Relaxed structures: C2/c SrGeO3(11-1) on I4/mcm BaTe2(101)

1 cell of SrGeO3(11-1) on 2 of BaTe2(101), with [1-10] along [010]; the film is strained by +1.6% and −0.2% in the plane and −0.2% along its normal. The learned potential PET-MAD placed the film on the substrate, for up to three pairs of terminations. DFT then relaxed up to 6 Å on each side of the interface, with the rest of the substrate held and the rest of the film rigid, and the same atoms of each slab alone.

The interface (16 Ba, 24 Ge, 72 O, 24 Sr and 32 Te atoms), relaxed in r2SCAN+rVV10:
168
Lattice="3.8305 6.1039 0 -9.7266 6.1039 0 0 0 60.48" pbc="T T F"
Te -2.625 5.856 7.485
Te -5.573 11.96 7.485
Ba -2.439 2.072 8.213
Ba -5.387 8.176 8.213
Te -5.016 4.545 8.632
Te 1.762 4.545 8.632
Te -0.224 3.308 10.479
Te -3.172 9.412 10.479
Ba -9.409 5.922 10.951
Ba -2.631 5.922 10.951
Te -6.034 6.913 11.594
Te 0.745 6.913 11.594
Te -3.098 3.11 13.184
Te -6.047 9.214 13.184
Ba -6.488 4.071 13.818
Ba 0.291 4.071 13.818
Te -8.828 6.705 14.453
Te -2.049 6.705 14.453
Te -4.148 5.691 15.99
Te 2.631 5.691 15.99
Ba -3.54 2.221 16.624
Ba -6.488 8.325 16.624
Te -0.15 3.183 17.258
Te -3.098 9.287 17.258
Te -6.929 5.514 18.795
Te -0.15 5.514 18.795
Ba -0.592 0.371 19.429
Ba -3.54 6.475 19.429
Te -2.931 3.005 20.063
Te -5.879 9.109 20.063
Te -7.979 8.095 21.6
Te -1.2 8.095 21.6
Ba -7.37 4.625 22.234
Ba -0.592 4.625 22.234
Te -3.981 5.587 22.868
Te 2.798 5.587 22.868
Te -0.882 1.877 24.386
Te -3.894 7.879 24.448
Ba -4.357 2.771 24.964
Ba -7.272 8.635 25.129
Te 0.51 5.361 25.352
Te -6.952 5.181 25.701
Te -1.524 4.884 27.157
Te -5.17 10.26 27.364
Ba -4.633 6.767 27.906
Te -1.283 7.561 28.066
Ba -1.422 0.924 28.22
O -5.014 4.17 28.624
Te -7.764 7.913 29.021
Ge -3.788 3.888 29.797
O -2.427 2.828 29.9
O -3.022 5.502 29.963
Sr -3.412 10.399 30.25
Sr -0.434 4.417 30.382
O 1.753 5.923 30.469
O -3.795 8.079 30.766
O -4.753 3.605 31.291
Ge -2.856 6.725 31.255
Ge 2.645 5.016 31.629
O -5.476 10.518 31.65
O -1.25 6.456 31.85
O 1.601 3.593 31.917
Sr -6.011 7.933 32.154
Sr 0.787 7.863 32.235
O -1.027 3.185 32.623
O -6.489 5.301 32.608
O -3.865 6.123 32.63
Ge -4.891 4.66 32.746
Ge 0.57 2.947 33.225
O 2.516 5.982 33.151
O -8.282 7.679 33.762
O -4.057 3.715 33.906
Sr -4.695 11.376 34.074
Sr -1.819 5.26 34.17
O -5.198 8.707 34.351
O 0.69 4.105 34.592
Ge 1.62 5.643 34.685
O 0.38 6.83 34.664
O -2.697 7.138 35.482
Ge -3.946 8.309 35.469
O -3.021 9.843 35.638
O 2.869 5.266 35.8
Sr -0.534 8.67 35.991
Sr -7.354 8.657 36.062
O -2.158 4.104 36.276
O -7.613 6.244 36.416
Ge -6.748 4.894 37.014
O -4.845 7.982 36.996
O 0.332 2.622 37.446
Ge -1.286 3.18 37.421
O -2.291 1.694 37.585
O -5.151 4.708 37.622
Sr -3.131 6.056 37.971
Sr 3.648 6.056 37.971
O -1.109 7.407 38.319
O -3.966 10.417 38.359
Ge -4.975 8.934 38.521
O -6.591 9.497 38.495
O -1.419 4.132 38.944
Ge 0.487 7.221 38.929
O 1.348 5.869 39.525
O -4.104 8.011 39.668
Sr 1.093 3.455 39.881
Sr -1.898 9.545 39.952
O -9.13 6.852 40.139
O -3.241 2.271 40.306
Ge -2.316 3.807 40.472
O -3.566 4.977 40.46
O -6.631 5.324 41.277
Ge -7.881 6.494 41.264
O -6.956 8.028 41.432
O -1.066 3.452 41.595
Sr -4.468 6.856 41.785
Sr 2.268 6.843 41.856
O -2.262 8.394 42.071
O 2.01 4.429 42.211
O -8.78 6.168 42.791
Ge -6.852 9.184 42.809
O 0.228 6.912 43.24
Ge -1.391 7.47 43.215
O -2.395 5.983 43.379
O -5.255 8.997 43.417
Sr -0.287 4.242 43.765
Sr -3.235 10.345 43.766
O -5.044 5.593 44.114
O -7.901 8.603 44.154
O -0.799 1.579 44.29
Ge -8.909 7.12 44.316
Ge -3.448 5.407 44.724
O -1.523 8.422 44.739
O -2.586 4.054 45.32
O -8.039 6.197 45.462
Sr -5.833 7.731 45.747
Sr 0.989 7.745 45.675
O 0.492 5.038 45.934
O -3.345 6.561 46.1
Ge -2.42 8.097 46.266
O -3.67 9.266 46.255
Ge 1.718 4.667 47.089
O -6.769 9.592 47.098
O 2.628 6.217 47.254
O -1.164 7.669 47.366
Sr -4.574 11.139 47.568
Sr -1.654 5.02 47.658
O -6.137 6.558 47.795
O -1.921 2.651 47.993
Ge -1.094 1.283 48.608
O 0.771 4.439 48.603
Ge -5.311 5.641 48.972
O -6.313 4.161 49.074
O -3.709 4.974 49.111
O 0.497 1.035 49.224
Sr -0.449 8.498 49.456
Sr -7.162 8.527 49.747
O -5.082 9.889 49.888
O 1.63 6.933 49.961
Ge 0.788 5.327 50.182
O -0.854 5.805 50.339
O -5.485 6.611 50.451
Ge -3.465 9.655 50.459
O -2.585 8.227 50.767
O 1.881 4.466 51.166
Sr -5.701 11.902 51.348
Sr -3.088 6.073 51.388
O -7.265 4.663 51.836
O -7.612 7.292 52.002
Ge -6.295 6.19 52.075
O -4.894 5.926 52.984

The strained slab of C2/c SrGeO3(11-1) alone (24 Ge, 72 O and 24 Sr atoms), relaxed in r2SCAN+rVV10:
120
Lattice="3.8305 6.1039 0 -9.7266 6.1039 0 0 0 38.4" pbc="T T F"
O -5.317 4.298 7.071
Ge -3.925 4.071 8.002
O -2.596 2.983 8.1
O -2.986 5.617 8.248
Sr -0.692 4.496 8.712
Sr -3.312 10.322 8.672
O 1.454 5.82 8.906
O -3.807 8.165 9.309
O -4.747 3.672 9.627
Ge -2.928 6.732 9.617
O -5.539 10.578 9.739
Ge 2.544 4.954 9.889
O 1.705 3.351 10.118
O -1.307 6.486 10.183
Sr 0.768 7.859 10.342
Sr -5.944 7.893 10.618
O -0.996 3.156 10.845
O -6.516 5.313 10.961
O -3.909 6.12 11.003
Ge -4.915 4.641 11.104
Ge 0.594 2.896 11.465
O 2.559 5.847 11.466
O -8.303 7.634 12.088
O -4.08 3.724 12.277
Sr -4.738 11.366 12.415
Sr -1.818 5.243 12.5
O -5.232 8.721 12.707
O 0.705 4.071 12.815
Ge 1.616 5.62 12.982
O 0.376 6.801 12.964
O -2.72 7.119 13.814
Ge -3.97 8.289 13.802
O -3.044 9.823 13.97
O 2.846 5.247 14.133
Sr -0.557 8.651 14.323
Sr -7.378 8.638 14.394
O -2.181 4.085 14.609
O -7.636 6.224 14.749
Ge -6.771 4.875 15.346
O -4.868 7.963 15.328
O 0.308 2.603 15.778
Ge -1.31 3.16 15.753
O -2.314 1.674 15.917
O -5.174 4.688 15.955
Sr -3.154 6.036 16.304
Sr 3.625 6.037 16.303
O -1.132 7.388 16.652
O -3.989 10.398 16.691
O -6.614 9.478 16.828
Ge -4.998 8.915 16.854
O -1.442 4.113 17.277
Ge 0.464 7.202 17.261
O 1.325 5.849 17.858
O -4.128 7.992 18
Sr 1.07 3.436 18.213
Sr -1.921 9.525 18.284
O -9.153 6.832 18.472
O -3.264 2.252 18.638
Ge -2.339 3.787 18.804
O -3.589 4.957 18.792
O -6.655 5.304 19.609
Ge -7.904 6.475 19.596
O -6.979 8.009 19.765
O -1.089 3.433 19.927
Sr -4.492 6.837 20.118
Sr 2.245 6.823 20.189
O -2.285 8.374 20.403
O 1.986 4.41 20.544
O -8.803 6.148 21.123
Ge -6.875 9.164 21.141
Ge -1.414 7.45 21.548
O 0.204 6.892 21.573
O -2.418 5.964 21.712
O -5.279 8.978 21.749
Sr -0.31 4.223 22.098
Sr -3.258 10.326 22.099
O -5.067 5.574 22.447
O -7.924 8.583 22.486
O -0.822 1.56 22.622
Ge -8.933 7.1 22.648
Ge -3.471 5.388 23.056
O -1.546 8.402 23.071
O -2.61 4.035 23.652
O -8.062 6.178 23.795
Sr 0.966 7.726 24.008
Sr -5.856 7.711 24.079
O 0.469 5.018 24.267
O -3.368 6.541 24.433
Ge -2.443 8.077 24.599
O -3.693 9.247 24.587
Ge 1.695 4.647 25.421
O -6.792 9.572 25.431
O 2.605 6.198 25.586
O -1.187 7.649 25.698
Sr -4.597 11.119 25.9
Sr -1.678 5.001 25.99
O -6.16 6.539 26.128
O -1.945 2.631 26.325
Ge -1.117 1.263 26.94
O 0.748 4.42 26.935
Ge -5.334 5.622 27.304
O -6.337 4.141 27.406
O -3.732 4.955 27.443
O 0.474 1.015 27.557
Sr -0.472 8.478 27.789
Sr -7.185 8.508 28.079
O -5.105 9.87 28.221
O 1.607 6.913 28.293
Ge 0.765 5.308 28.514
O -0.877 5.785 28.671
O -5.508 6.592 28.783
Ge -3.488 9.636 28.791
O -2.609 8.207 29.099
O 1.858 4.447 29.498
Sr -3.111 6.054 29.72
Sr -5.724 11.882 29.681
O -7.288 4.644 30.169
O -7.635 7.273 30.335
Ge -6.318 6.17 30.407
O -4.917 5.906 31.316
